Relaxed surfaces of BaSe2In2 (R-3m)

Miller indices refer to the conventional cell with roughly a = 4.5 Å, c = 27.0 Å. A slab's termination, or an adsorbate's site, needn't be the most stable one. Unless it was free, the lattice is the bulk crystal's, which may come from another functional.

A (0001) slab (2 Ba, 4 In and 4 Se atoms), relaxed in r2SCAN+rVV10:
10
Lattice="4.4845 0 0 -2.2422 3.8837 0 0 0 31.7559" pbc="T T F"
In 0 0 7.798
Se 2.242 1.295 9.441
Ba 0 2.589 11.407
Se 0 0 13.374
In 2.242 1.295 14.925
In 0 2.589 16.831
Se 0 0 18.382
Ba 2.242 1.295 20.349
Se 0 2.589 22.315
In 0 0 23.958

A (01-15) slab (5 Ba, 10 In and 10 Se atoms), relaxed in r2SCAN+rVV10:
25
Lattice="4.4845 0 0 2.2422 11.0291 0 0 0 28.5856" pbc="T T F"
Se 2.24 1.883 7.972
Ba 4.484 4.183 7.976
In 2.242 10.919 8.009
Se 2.243 6.493 8.214
In 4.483 8.432 8.239
In 2.242 6.238 11.031
Ba 2.242 1.911 11.141
Se 2.241 10.563 11.061
Se 4.485 4.264 11.201
In 4.484 8.561 11.294
Se 4.484 8.317 14.146
In 2.242 6.28 14.241
In 4.485 4.015 14.344
Ba 2.242 10.662 14.293
Se 2.243 1.977 14.44
In 2.243 1.733 17.292
Se 2.242 6.031 17.384
Ba 4.485 8.384 17.444
Se 2.244 10.761 17.525
In 4.484 4.057 17.555
In 2.243 1.863 20.347
Se 4.484 3.802 20.371
Ba 2.243 6.112 20.61
Se 4.486 8.412 20.613
In 2.242 10.405 20.576

A (01-18) slab (6 Ba, 12 In and 12 Se atoms), relaxed in r2SCAN+rVV10:
30
Lattice="4.4845 0 0 0 13.6748 0 0 0 30.4201" pbc="T T F"
In 0 3.511 7.922
Se 2.242 5.491 8.355
Ba 0 7.733 8.81
Se 2.242 9.973 9.543
In 0 11.836 10.011
In 2.242 0.635 10.381
Se 0 2.634 10.875
Ba 2.242 4.885 11.469
Se 0 7.187 11.977
In 2.242 9.105 12.222
In 0 11.287 13.023
Se 2.242 13.31 13.245
Ba 0 1.875 13.958
Se 2.242 4.133 14.7
In 0 6.126 15.101
In 2.242 8.428 15.32
Se 0 10.42 15.72
Ba 2.242 12.678 16.462
Se 0 1.244 17.175
In 2.242 3.266 17.397
In 0 5.448 18.198
Se 2.242 7.366 18.443
Ba 0 9.668 18.951
Se 2.242 11.919 19.545
In 0 0.243 20.039
In 2.242 2.717 20.41
Se 0 4.58 20.878
Ba 2.242 6.82 21.61
Se 0 9.062 22.065
In 2.242 11.042 22.498

A (0 1 -1 11) slab (6 Ba, 12 In and 12 Se atoms), relaxed in r2SCAN+rVV10:
30
Lattice="4.4845 0 0 2.2422 16.8084 0 0 0 29.3178" pbc="T T F"
In 4.484 2.815 7.889
Se 2.242 4.713 8.646
Ba 4.484 6.834 9.477
In 4.484 16.307 9.9
Se 2.242 8.921 10.534
Se 4.484 1.433 10.649
In 4.484 10.677 11.264
Ba 2.242 3.551 11.589
In 2.242 13.097 11.917
Se 4.484 5.744 12.549
Se 4.484 15.068 12.644
In 2.242 7.699 13.135
Ba 4.484 0.353 13.679
In 4.484 9.753 14.181
Se 2.242 11.712 14.596
Se 2.242 2.521 14.721
In 4.484 4.48 15.137
Ba 4.484 13.88 15.639
In 2.242 6.534 16.183
Se 2.242 15.974 16.673
Se 4.484 8.489 16.769
In 2.242 1.136 17.4
Ba 2.242 10.682 17.729
In 4.484 3.556 18.053
Se 4.484 12.8 18.669
Se 2.242 5.312 18.783
In 2.242 14.734 19.418
Ba 4.484 7.399 19.841
Se 2.242 9.52 20.671
In 4.484 11.418 21.429
